Relaxed crystal structures

Ca2Cu2Ge3 (Cmcm), relaxed in r2SCAN:
{"group": "Cmcm", "cell": {"a": 4.301, "b": 18.21, "c": 6.749}, "sites": [["Ca", "4c", 0, 0.0564, 0.25], ["Ca", "4c", 0, 0.84, 0.25], ["Cu", "8f", 0, 0.311, 0.5641], ["Ge", "4c", 0, 0.2256, 0.25], ["Ge", "8f", 0, 0.4375, 0.0686]]}

CaCuGe (P-6m2), relaxed in r2SCAN:
{"group": "P-6m2", "cell": {"a": 4.254, "c": 3.808}, "sites": [["Ca", "1a", 0, 0, 0], ["Cu", "1d", "1/3", "2/3", 0.5], ["Ge", "1f", "2/3", "1/3", 0.5]]}

CaCuGe2 (Cmcm), relaxed in r2SCAN:
{"group": "Cmcm", "cell": {"a": 4.239, "b": 17.847, "c": 4.03}, "sites": [["Ca", "4c", 0, 0.106, 0.25], ["Cu", "4c", 0, 0.328, 0.25], ["Ge", "4c", 0, 0.4603, 0.25], ["Ge", "4c", 0, 0.7514, 0.25]]}

CaCu2Ge2 (I4/mmm), relaxed in r2SCAN:
{"group": "I4/mmm", "cell": {"a": 4.114, "c": 10.178}, "sites": [["Ca", "2a", 0, 0, 0], ["Cu", "4d", 0, 0.5, 0.25], ["Ge", "4e", 0, 0, 0.3779]]}

CaGe2 (P63mc), relaxed in r2SCAN:
{"group": "P6_3mc", "cell": {"a": 4.001, "c": 10.151}, "sites": [["Ca", "2b", "1/3", "2/3", 0], ["Ge", "2a", 0, 0, 0.2077], ["Ge", "2b", "1/3", "2/3", 0.3123]]}

Ca7Ge6 (Pnma), relaxed in r2SCAN:
{"group": "Pnma", "cell": {"a": 7.386, "b": 22.338, "c": 8.07}, "sites": [["Ca", "4c", 0.186, 0.25, 0.0173], ["Ca", "8d", 0.0175, 0.1627, 0.6786], ["Ca", "8d", 0.1453, 0.6437, 0.8169], ["Ca", "8d", 0.1651, 0.5183, 0.1788], ["Ge", "4c", 0.078, 0.25, 0.3769], ["Ge", "4c", 0.3102, 0.25, 0.6039], ["Ge", "8d", 0.0036, 0.5544, 0.5402], ["Ge", "8d", 0.1851, 0.0976, 0.9722]]}

Ca5Ge3 (I4/mcm), relaxed in r2SCAN:
{"group": "I4/mcm", "cell": {"a": 7.694, "c": 14.803}, "sites": [["Ca", "4c", 0, 0, 0], ["Ca", "16l", 0.1794, 0.6794, 0.139], ["Ge", "4a", 0, 0, 0.25], ["Ge", "8h", 0.3825, 0.8825, 0]]}

Cu3Ge (Pmmn), relaxed in r2SCAN:
{"group": "Pmmn", "origin": 2, "cell": {"a": 4.173, "b": 5.237, "c": 4.527}, "sites": [["Cu", "2a", 0.25, 0.25, 0.1648], ["Cu", "4e", 0.25, 0.0014, 0.6638], ["Ge", "2b", 0.25, 0.75, 0.1755]]}

Cu7Ge (Pmmn), relaxed in r2SCAN:
{"group": "Pmmn", "origin": 2, "cell": {"a": 4.175, "b": 5.145, "c": 8.863}, "sites": [["Cu", "2a", 0.25, 0.25, 0.0878], ["Cu", "2a", 0.25, 0.25, 0.581], ["Cu", "4e", 0.25, 0.0021, 0.3385], ["Cu", "4e", 0.25, -0.0011, 0.8296], ["Cu", "2b", 0.25, 0.75, 0.5827], ["Ge", "2b", 0.25, 0.75, 0.0905]]}

Ca2Cu3Ge5 (Ibam), relaxed in r2SCAN:
{"group": "Ibam", "cell": {"a": 10.417, "b": 11.665, "c": 5.89}, "sites": [["Ca", "8j", 0.2423, 0.3735, 0], ["Cu", "4a", 0, 0, 0.25], ["Cu", "8j", 0.1273, 0.6325, 0], ["Ge", "4b", 0.5, 0, 0.25], ["Ge", "8g", 0, 0.2409, 0.25], ["Ge", "8j", 0.1459, 0.1127, 0]]}

CaGe3 (I4/mmm), relaxed in r2SCAN:
{"group": "I4/mmm", "cell": {"a": 7.673, "c": 11.296}, "sites": [["Ca", "4d", 0, 0.5, 0.25], ["Ca", "4e", 0, 0, 0.1671], ["Ge", "8i", 0.3337, 0, 0], ["Ge", "16m", 0.1822, 0.1822, 0.3862]]}

CaCuGe3 (P2/m), relaxed in r2SCAN:
{"group": "P2/m", "cell": {"a": 4.21, "b": 4.181, "c": 11.128, "beta": 100.97}, "sites": [["Ca", "2m", 0.1704, 0, 0.3364], ["Cu", "2n", 0.4252, 0.5, 0.7783], ["Ge", "2m", 0.3757, 0, 0.8905], ["Ge", "2n", 0.0337, 0.5, 0.1125], ["Ge", "2n", 0.2823, 0.5, 0.5623]]}
